Relaxed point defects in SiB2O5 (P212121)

Each is one defect in a periodic cell, named by the atoms that it adds and removes. Nearby atoms may have rearranged, and its site needn't be the most stable one. Unless it was free, the lattice is the bulk crystal's, which may come from another functional.

One interstitial H atom (B32HO80Si16, charge +1), loosely relaxed in r2SCAN:
129
Lattice="0 -8.759 0 0 -4.3795 8.3153 -15.2675 0 0" pbc="T T T"
O -5.836 -8.577 0.037
O -13.392 -6.781 0.027
O -1.885 -6.339 0.036
O -13.396 -2.395 0.027
O -1.892 -1.939 0.037
B -4.531 -4.694 0.243
O -0.021 -8.725 0.282
O -11.001 -7.084 0.347
B -3.121 -6.889 0.26
O -11.87 -4.899 0.341
O -0.02 -4.346 0.275
B -3.118 -2.509 0.259
O -11.859 -0.52 0.343
B -4.544 -0.328 0.251
O -11.007 -2.706 0.351
Si -14.33 -7.637 1.03
Si -0.945 -5.45 1.034
Si -14.335 -3.256 1.027
Si -0.948 -1.066 1.041
H -7.086 -9.08 1.459
O -4.278 -9.271 1.73
O -3.413 -7.084 1.734
O -4.268 -4.889 1.731
O -3.417 -2.705 1.734
B -12.167 -9.086 1.812
B -10.753 -6.893 1.827
O -15.26 -6.536 1.787
B -12.173 -4.708 1.811
B -10.765 -2.527 1.824
O 0.001 -2.159 1.787
O -1.885 -8.963 2.045
O -13.398 -8.524 2.033
O -1.879 -4.586 2.04
O -13.403 -4.14 2.034
O -5.764 -6.791 2.133
O -9.508 -6.377 2.103
O -5.782 -2.396 2.116
O -9.507 -1.999 2.099
O -7.571 -8.804 2.299
B -3.106 -8.43 2.324
B -4.503 -6.227 2.338
B -3.1 -4.05 2.322
B -4.519 -1.861 2.342
O -11.037 -8.24 2.42
O -11.897 -6.052 2.426
O -7.618 -4.423 2.37
O -11.041 -3.863 2.42
O -11.89 -1.674 2.426
Si -8.601 -5.498 3.105
Si -6.674 -3.33 3.115
Si -8.628 -9.949 3.15
Si -6.638 -7.611 3.202
O -4.236 -10.433 3.814
O -3.386 -8.242 3.808
O -4.232 -6.05 3.811
O -3.364 -3.863 3.809
B -12.156 -10.623 3.911
B -10.744 -8.414 3.886
O -7.686 -6.619 3.889
B -12.17 -6.241 3.908
B -10.755 -4.055 3.896
O -7.629 -2.224 3.869
O -9.454 -8.94 4.075
O -5.775 -8.576 4.131
O -9.509 -4.612 4.113
O -5.75 -4.176 4.118
O -1.873 -10.701 4.198
O -13.395 -6.774 4.181
O -1.873 -6.327 4.206
O -13.386 -2.384 4.193
B -4.514 -9.096 4.41
O -0.021 -8.714 4.443
B -3.101 -6.894 4.426
B -4.513 -4.701 4.401
B -3.097 -2.517 4.423
O -11.825 -9.28 4.501
O -11.001 -7.082 4.504
O -11.865 -4.897 4.5
O -0.02 -4.334 4.458
O -10.996 -2.706 4.502
Si -0.939 -9.82 5.205
Si -14.325 -7.631 5.19
Si -0.942 -5.442 5.214
Si -14.324 -3.244 5.198
O -3.403 -11.467 5.893
O -4.273 -9.278 5.884
O -3.414 -7.087 5.892
O -4.277 -4.894 5.883
B -10.741 -11.272 5.992
O -15.253 -10.904 5.958
B -12.151 -9.084 5.973
B -10.748 -6.896 5.991
O -15.249 -6.53 5.957
B -12.161 -4.704 5.975
O -9.506 -10.725 6.246
O -1.883 -8.963 6.208
O -13.386 -8.521 6.18
O -1.887 -4.592 6.221
O -13.39 -4.133 6.196
O -5.751 -11.213 6.285
O -5.776 -6.81 6.264
O -9.508 -6.37 6.254
B -4.519 -10.625 6.499
O -7.625 -8.787 6.53
B -3.106 -8.429 6.485
B -4.536 -6.244 6.49
O -7.623 -4.416 6.494
B -3.115 -4.058 6.48
O -11.892 -10.433 6.583
O -11.03 -8.24 6.583
O -11.894 -6.052 6.584
O -11.024 -3.862 6.58
Si -8.588 -5.499 7.243
Si -6.708 -12.074 7.265
Si -8.588 -9.875 7.274
Si -6.694 -7.687 7.286
O -3.426 -12.615 7.96
O -7.656 -10.986 8.024
O -4.245 -10.421 7.973
O -3.383 -8.235 7.964
O -7.642 -6.578 8.034
O -4.261 -6.047 7.969
B -10.743 -12.809 8.054
B -12.168 -10.624 8.065
B -10.749 -8.435 8.057
B -12.17 -6.243 8.065
O -9.51 -8.997 8.286
O -5.766 -8.538 8.299
O -9.494 -4.616 8.274

One interstitial H atom (B32HO80Si16, charge -1), loosely relaxed in r2SCAN:
129
Lattice="0 -8.759 0 0 -4.3795 8.3153 -15.2675 0 0" pbc="T T T"
O -1.876 -6.33 0.031
O -1.871 -1.939 0.026
O -9.488 -0.145 0.035
O -13.416 -6.768 0.059
B -4.525 -4.686 0.244
O -13.459 -2.367 0.176
B -4.527 -0.316 0.237
O -0.008 -8.751 0.311
B -3.111 -6.888 0.253
O -0.029 -4.356 0.325
O -11.062 -2.698 0.343
B -3.099 -2.508 0.253
O -11.03 -7.053 0.352
O -11.9 -4.886 0.361
O -11.874 -0.492 0.371
Si -14.315 -7.655 1.06
Si -0.946 -5.471 1.057
Si -14.349 -3.28 1.12
Si -0.944 -1.084 1.063
O -4.267 -9.274 1.722
O -3.409 -7.083 1.725
O -4.268 -4.89 1.727
O -3.387 -2.704 1.728
B -12.148 -9.088 1.81
B -10.756 -6.878 1.82
O -0.016 -6.571 1.812
B -12.173 -4.722 1.848
B -10.752 -2.541 1.787
O -0.071 -2.201 1.862
O -1.887 -8.96 2.042
O -9.456 -2.101 1.995
O -13.404 -8.549 2.062
O -5.761 -6.812 2.12
O -9.499 -6.363 2.063
O -1.889 -4.615 2.059
O -13.435 -4.204 2.097
O -5.741 -2.45 2.094
O -7.586 -8.835 2.316
B -3.112 -8.429 2.317
B -4.529 -6.24 2.336
O -7.573 -4.463 2.328
B -3.103 -4.054 2.322
B -4.521 -1.864 2.329
O -11.044 -8.237 2.379
O -11.076 -3.863 2.437
O -11.843 -1.661 2.439
O -11.868 -6.06 2.454
Si -8.562 -9.968 2.993
Si -6.709 -7.711 3.1
Si -8.588 -5.507 3.078
Si -6.671 -3.35 3.088
O -4.245 -10.423 3.805
B -10.732 -8.48 3.816
O -3.377 -8.233 3.801
O -7.672 -6.63 3.843
O -4.222 -6.041 3.806
O -3.364 -3.848 3.805
O -7.624 -2.261 3.814
B -12.155 -10.607 3.908
B -10.763 -4.067 3.921
O -9.551 -9.174 3.952
B -12.05 -6.282 3.986
O -5.767 -8.544 4.122
O -9.483 -4.588 4.068
O -5.745 -4.175 4.124
O -13.428 -2.331 4.106
O -1.894 -10.659 4.181
O -13.289 -6.834 4.214
O -1.869 -6.319 4.206
B -4.538 -9.075 4.395
O -0.025 -8.657 4.44
O -10.839 -7.151 4.435
B -3.103 -6.884 4.416
B -4.515 -4.699 4.399
O -0.043 -4.299 4.409
B -3.109 -2.493 4.413
O -11.863 -9.268 4.503
O -11.818 -4.944 4.547
O -11.044 -2.724 4.536
Si -14.335 -3.189 5.128
Si -0.95 -9.769 5.173
Si -14.274 -7.615 5.213
Si -0.925 -5.42 5.189
H -9.161 -7.982 5.551
B -10.068 -7.292 5.771
O -3.403 -11.454 5.885
O -0.013 -10.869 5.903
O -4.271 -9.265 5.879
O -3.412 -7.078 5.885
O -15.216 -6.486 5.928
O -4.257 -4.887 5.88
B -10.776 -11.282 6.023
B -12.146 -9.051 5.99
B -12.228 -4.727 6.042
O -13.411 -3.992 6.141
O -1.883 -8.939 6.201
O -13.426 -8.562 6.217
O -1.869 -4.571 6.2
O -5.761 -11.183 6.282
O -9.525 -10.74 6.278
O -5.766 -6.796 6.277
O -9.704 -6.097 6.356
B -4.53 -10.612 6.494
B -3.112 -8.42 6.475
B -4.529 -6.234 6.492
O -7.622 -4.386 6.545
B -3.098 -4.043 6.472
O -11.913 -10.422 6.601
O -7.54 -8.861 6.565
O -11.081 -8.21 6.593
O -11.062 -3.853 6.627
O -12.242 -5.965 6.663
Si -6.702 -12.047 7.297
Si -8.598 -9.883 7.29
Si -6.699 -7.681 7.284
Si -8.626 -5.432 7.308
O -3.373 -12.612 7.955
O -4.234 -10.415 7.966
B -10.792 -8.385 8.029
O -3.365 -8.233 7.96
O -7.684 -6.592 7.987
B -12.281 -6.182 8.027
O -4.23 -6.041 7.964
B -10.76 -12.793 8.074
O -7.65 -10.973 8.064
B -12.182 -10.603 8.08
O -9.527 -8.954 8.245
O -5.753 -12.914 8.288
O -5.74 -8.504 8.302

One interstitial H atom (B32HO80Si16, charge -3), loosely relaxed in r2SCAN:
129
Lattice="0 -8.759 0 0 -4.3795 8.3153 -15.2675 0 0" pbc="T T T"
O -5.778 -8.56 0.026
O -13.367 -6.815 0.023
O -1.84 -6.403 0.017
O -9.492 -4.667 0.003
O -1.865 -1.97 0.048
O -5.836 -4.295 0.095
O -13.355 -2.387 0.053
B -3.109 -6.893 0.242
O -15.196 -4.386 0.213
O -15.253 -8.757 0.326
O -10.985 -7.105 0.349
O -11.855 -4.917 0.337
B -4.522 -4.712 0.311
B -3.123 -2.502 0.285
O -11.813 -0.545 0.339
B -4.507 -0.296 0.266
O -10.971 -2.737 0.355
Si -0.906 -5.461 0.949
Si -14.318 -3.279 1.001
Si -14.308 -7.656 1.06
Si -0.948 -1.084 1.073
O -4.27 -9.223 1.734
O -3.392 -7.053 1.731
O -4.237 -4.865 1.75
O -3.392 -2.654 1.729
B -12.109 -9.095 1.808
B -10.756 -6.887 1.841
O -15.222 -6.516 1.752
B -12.162 -4.737 1.816
B -10.734 -2.539 1.842
O -15.253 -2.205 1.77
O -1.818 -4.546 1.887
O -1.907 -8.949 2.004
O -13.315 -8.515 2.007
O -13.381 -4.148 2.021
O -5.756 -6.746 2.145
O -9.532 -6.315 2.087
O -5.774 -2.329 2.053
O -9.496 -2.004 2.106
O -7.621 -8.785 2.312
B -3.112 -8.394 2.33
B -4.5 -1.82 2.349
O -10.982 -8.25 2.421
B -4.484 -6.166 2.369
O -11.919 -6.079 2.422
O -7.571 -4.414 2.422
O -11.026 -3.886 2.43
B -2.933 -3.929 2.402
O -11.866 -1.688 2.424
Si -8.56 -9.87 3.083
Si -6.677 -7.69 3.085
Si -8.581 -5.496 3.106
Si -6.632 -3.244 3.086
O -4.206 -10.388 3.773
O -3.387 -8.204 3.803
O -7.738 -6.679 3.818
O -4.199 -5.986 3.805
O -2.95 -3.705 3.754
O -7.63 -2.194 3.844
B -12.149 -10.641 3.916
O -15.16 -8.738 3.9
B -10.72 -8.443 3.905
B -10.753 -4.087 3.91
B -12.258 -6.307 3.951
O -5.539 -3.887 4.036
O -9.474 -9.012 4.112
O -5.774 -8.542 4.103
O -9.496 -4.623 4.123
O -1.874 -6.342 4.178
O -13.354 -2.437 4.171
O -1.776 -10.455 4.335
O -13.415 -6.828 4.254
B -4.517 -9.089 4.379
B -3.135 -6.842 4.418
O -0.057 -4.286 4.401
B -2.877 -2.46 4.403
O -11.818 -9.307 4.492
O -10.971 -7.116 4.519
O -11.854 -4.929 4.506
O -10.98 -2.735 4.513
B -5.201 -5.085 4.629
H -6.122 -5.753 4.842
Si -0.962 -5.417 5.167
Si -14.359 -3.236 5.187
Si -0.713 -9.503 5.304
Si -14.569 -7.858 5.254
O -3.433 -11.481 5.865
O -4.343 -9.275 5.866
O -3.439 -7.063 5.899
O -15.216 -6.41 5.909
B -10.743 -11.3 5.996
O -15.205 -10.908 5.977
B -12.123 -9.072 5.959
B -10.71 -6.918 5.988
O -4.441 -4.939 5.962
B -12.175 -4.734 5.957
O -13.249 -8.436 6.199
O -1.984 -4.631 6.168
O -13.388 -4.153 6.165
O -5.777 -11.186 6.324
O -9.497 -10.78 6.269
O -2.001 -9.008 6.315
O -9.479 -6.354 6.251
B -3.201 -4.061 6.404
B -4.505 -10.622 6.462
B -3.159 -8.424 6.497
O -5.74 -6.945 6.46
O -11.867 -10.45 6.584
O -7.637 -8.835 6.577
O -10.923 -8.268 6.586
B -4.536 -6.268 6.58
O -11.862 -6.075 6.595
O -7.581 -4.455 6.552
O -11.021 -3.883 6.583
Si -6.67 -12.087 7.314
Si -8.586 -9.936 7.299
Si -8.559 -5.531 7.287
Si -6.71 -7.78 7.406
B -10.726 -12.827 8.047
O -3.408 -12.61 7.951
O -4.207 -10.414 7.966
O -3.473 -8.2 7.983
O -4.225 -6.025 8.023
O -7.678 -11.041 8.064
B -12.156 -10.645 8.056
B -10.717 -8.46 8.057
O -7.695 -6.655 8.083
B -12.131 -6.264 8.059
O -9.479 -4.623 8.273

One interstitial H atom (B32HO80Si16, charge -2, atomic moments summing to 0.5 μB), loosely relaxed in r2SCAN:
129
Lattice="0 -8.759 0 0 -4.3795 8.3153 -15.2675 0 0" pbc="T T T"
O -5.769 -8.555 0.021
O -13.367 -6.818 0.017
O -13.367 -2.399 0.044
O -1.865 -1.974 0.022
O -5.818 -4.284 0.085
B -3.1 -6.896 0.233
O -15.194 -4.393 0.212
O -15.251 -8.765 0.285
O -11.866 -4.916 0.346
B -4.514 -4.717 0.298
B -3.121 -2.509 0.269
O -11.837 -0.539 0.348
B -4.504 -0.3 0.261
O -10.991 -7.102 0.355
O -10.984 -2.732 0.359
Si -0.908 -5.469 0.95
Si -14.314 -7.664 1.03
Si -14.323 -3.281 1.008
Si -0.953 -1.087 1.036
O -4.247 -9.23 1.727
O -3.372 -7.06 1.721
O -15.23 -6.54 1.747
O -4.22 -4.872 1.74
O -3.386 -2.668 1.712
B -12.135 -9.096 1.818
B -10.754 -6.889 1.845
B -12.169 -4.728 1.825
B -10.737 -2.533 1.845
O -15.257 -2.191 1.763
O -1.809 -4.555 1.891
O -1.875 -8.954 2.009
O -13.359 -8.529 2.024
O -13.392 -4.145 2.036
O -5.745 -6.756 2.138
O -9.537 -6.318 2.096
O -5.767 -2.325 2.053
O -9.504 -1.997 2.11
O -7.615 -8.788 2.319
B -3.094 -8.4 2.319
B -4.49 -1.831 2.335
O -11.009 -8.247 2.427
B -4.48 -6.176 2.363
O -11.926 -6.075 2.436
O -7.57 -4.415 2.422
B -2.948 -3.955 2.386
O -11.034 -3.882 2.433
O -11.879 -1.685 2.432
Si -8.559 -9.87 3.086
Si -6.664 -7.696 3.088
Si -8.57 -5.501 3.109
Si -6.632 -3.241 3.083
O -2.959 -3.726 3.742
O -4.179 -10.401 3.768
O -3.369 -8.208 3.793
O -7.728 -6.687 3.818
O -4.2 -5.994 3.8
O -7.634 -2.197 3.847
B -12.149 -10.641 3.919
B -10.724 -8.442 3.903
B -10.745 -4.082 3.908
B -12.217 -6.289 3.95
O -5.535 -3.88 4.031
O -9.482 -9.006 4.108
O -15.218 -8.696 4.114
O -5.753 -8.556 4.102
O -9.497 -4.627 4.123
O -1.868 -6.344 4.171
O -13.367 -2.421 4.18
O -1.793 -10.492 4.333
O -13.403 -6.816 4.26
B -4.494 -9.089 4.368
B -3.136 -6.84 4.405
O -0.051 -4.29 4.44
B -2.933 -2.482 4.382
O -11.828 -9.301 4.5
O -10.984 -7.108 4.521
O -11.86 -4.922 4.512
O -10.989 -2.733 4.516
B -5.203 -5.076 4.624
H -6.127 -5.74 4.836
Si -0.98 -5.42 5.17
Si -14.347 -3.232 5.2
Si -0.779 -9.593 5.298
Si -14.457 -7.743 5.259
O -3.437 -11.492 5.857
O -4.277 -9.281 5.857
O -3.437 -7.058 5.888
O -15.255 -6.45 5.934
B -10.738 -11.297 5.998
O -15.182 -10.869 5.987
B -12.122 -9.085 5.968
B -10.717 -6.909 5.997
O -4.438 -4.94 5.957
B -12.169 -4.724 5.972
O -13.301 -8.491 6.203
O -1.981 -4.636 6.173
O -13.391 -4.148 6.179
O -5.778 -11.17 6.323
O -9.499 -10.773 6.27
O -1.909 -8.887 6.273
O -9.487 -6.359 6.264
O -5.737 -6.953 6.444
B -3.208 -4.071 6.404
B -4.501 -10.627 6.465
B -3.142 -8.402 6.478
O -11.871 -10.446 6.588
O -7.638 -8.831 6.576
O -10.966 -8.261 6.589
B -4.543 -6.269 6.573
O -11.875 -6.069 6.599
O -7.588 -4.446 6.553
O -11.027 -3.88 6.589
Si -6.67 -12.083 7.315
Si -8.584 -9.929 7.3
Si -8.555 -5.529 7.292
Si -6.707 -7.774 7.4
O -3.401 -12.615 7.944
O -4.199 -10.42 7.959
O -3.445 -8.212 7.96
O -4.226 -6.034 8.014
B -10.731 -12.828 8.057
O -7.68 -11.038 8.064
B -12.152 -10.644 8.064
B -10.73 -8.457 8.064
O -7.689 -6.654 8.084
B -12.141 -6.262 8.07
O -1.837 -10.768 8.302
O -9.506 -9.042 8.31
O -9.492 -4.631 8.277

One interstitial H atom (B32HO80Si16, atomic moments summing to 0.6 μB), loosely relaxed in r2SCAN:
129
Lattice="0 -8.759 0 0 -4.3795 8.3153 -15.2675 0 0" pbc="T T T"
O -13.39 -6.778 0.04
O -1.868 -6.34 0.017
O -13.395 -2.395 0.042
O -1.871 -1.957 0.022
B -3.103 -6.903 0.241
B -4.519 -4.71 0.227
B -3.107 -2.521 0.241
B -4.517 -0.333 0.231
O -0.005 -8.735 0.282
O -0.005 -4.354 0.267
O -11.004 -7.081 0.365
O -11.872 -4.895 0.359
O -11.01 -2.701 0.366
O -11.873 -0.513 0.363
Si -14.324 -7.643 1.036
Si -0.94 -5.454 1.019
Si -14.33 -3.265 1.033
Si -0.944 -1.075 1.03
O -4.259 -9.285 1.711
O -3.397 -7.097 1.712
O -4.251 -4.905 1.707
O -3.403 -2.718 1.711
B -12.165 -9.078 1.836
O -15.261 -6.541 1.78
B -12.173 -4.705 1.83
O 0.002 -2.167 1.785
B -10.739 -6.885 1.853
B -10.756 -2.508 1.851
O -1.873 -8.972 2.032
O -1.865 -4.588 2.02
O -13.414 -4.15 2.046
O -13.403 -8.518 2.053
O -5.755 -6.806 2.106
O -9.511 -6.358 2.121
O -5.77 -2.428 2.104
O -9.522 -1.985 2.125
O -7.629 -8.788 2.349
B -3.104 -8.444 2.305
B -4.514 -6.249 2.319
O -7.634 -4.406 2.333
B -3.094 -4.059 2.299
B -4.533 -1.877 2.322
O -11.042 -8.234 2.443
O -11.904 -6.047 2.447
O -11.064 -3.85 2.437
O -11.907 -1.664 2.448
Si -8.582 -9.871 3.111
Si -6.685 -7.695 3.103
Si -8.577 -5.488 3.129
Si -6.694 -3.32 3.12
O -4.224 -10.442 3.793
O -3.364 -8.253 3.788
O -4.208 -6.058 3.79
O -3.326 -3.873 3.788
B -12.167 -10.616 3.931
B -10.743 -8.425 3.912
O -7.645 -6.614 3.856
B -12.169 -6.243 3.928
B -10.785 -4.052 3.904
O -7.637 -2.205 3.859
O -9.504 -8.989 4.125
O -5.753 -8.562 4.103
O -9.565 -4.644 4.114
O -5.686 -4.158 4.068
O -1.864 -10.706 4.183
O -13.396 -6.785 4.195
O -1.858 -6.344 4.19
O -13.398 -2.391 4.203
B -4.523 -9.095 4.38
O -0.006 -8.731 4.447
B -3.097 -6.908 4.399
B -4.479 -4.712 4.373
O -0.003 -4.353 4.445
B -3.096 -2.52 4.397
O -11.866 -9.272 4.521
O -11.009 -7.078 4.528
O -11.9 -4.891 4.517
O -11.017 -2.705 4.524
H -7.614 -4.407 4.7
Si -0.944 -9.829 5.196
Si -14.323 -7.643 5.202
Si -0.938 -5.454 5.196
Si -14.328 -3.259 5.203
O -3.4 -11.475 5.87
O -4.267 -9.286 5.865
O -3.406 -7.098 5.87
O -4.254 -4.905 5.861
B -10.746 -11.272 6.008
O -15.264 -10.918 5.953
B -12.16 -9.081 5.992
B -10.748 -6.887 6.009
O -15.254 -6.54 5.954
B -12.172 -4.701 5.995
O -1.879 -8.969 6.194
O -13.399 -8.522 6.211
O -1.872 -4.591 6.196
O -13.405 -4.133 6.22
O -5.764 -11.201 6.272
O -9.51 -10.745 6.278
O -5.768 -6.806 6.266
O -9.515 -6.357 6.291
B -4.523 -10.633 6.478
O -7.629 -8.789 6.526
B -3.112 -8.441 6.462
B -4.525 -6.249 6.476
B -3.103 -4.062 6.463
O -11.896 -10.427 6.603
O -11.041 -8.233 6.598
O -11.905 -6.047 6.604
O -7.63 -4.411 6.584
O -11.041 -3.859 6.598
Si -6.683 -12.057 7.308
Si -8.582 -9.876 7.281
Si -6.689 -7.693 7.279
Si -8.59 -5.514 7.315
O -3.366 -12.629 7.945
O -3.369 -8.248 7.944
O -4.23 -6.056 7.949
O -7.641 -10.967 8.043
O -4.227 -10.437 7.951
O -7.644 -6.613 8.047
B -10.751 -12.809 8.074
B -12.16 -10.621 8.086
B -10.749 -8.429 8.07
B -12.165 -6.24 8.087
O -5.749 -12.933 8.288
O -9.513 -8.995 8.284
O -5.75 -8.558 8.271
O -9.516 -4.619 8.304
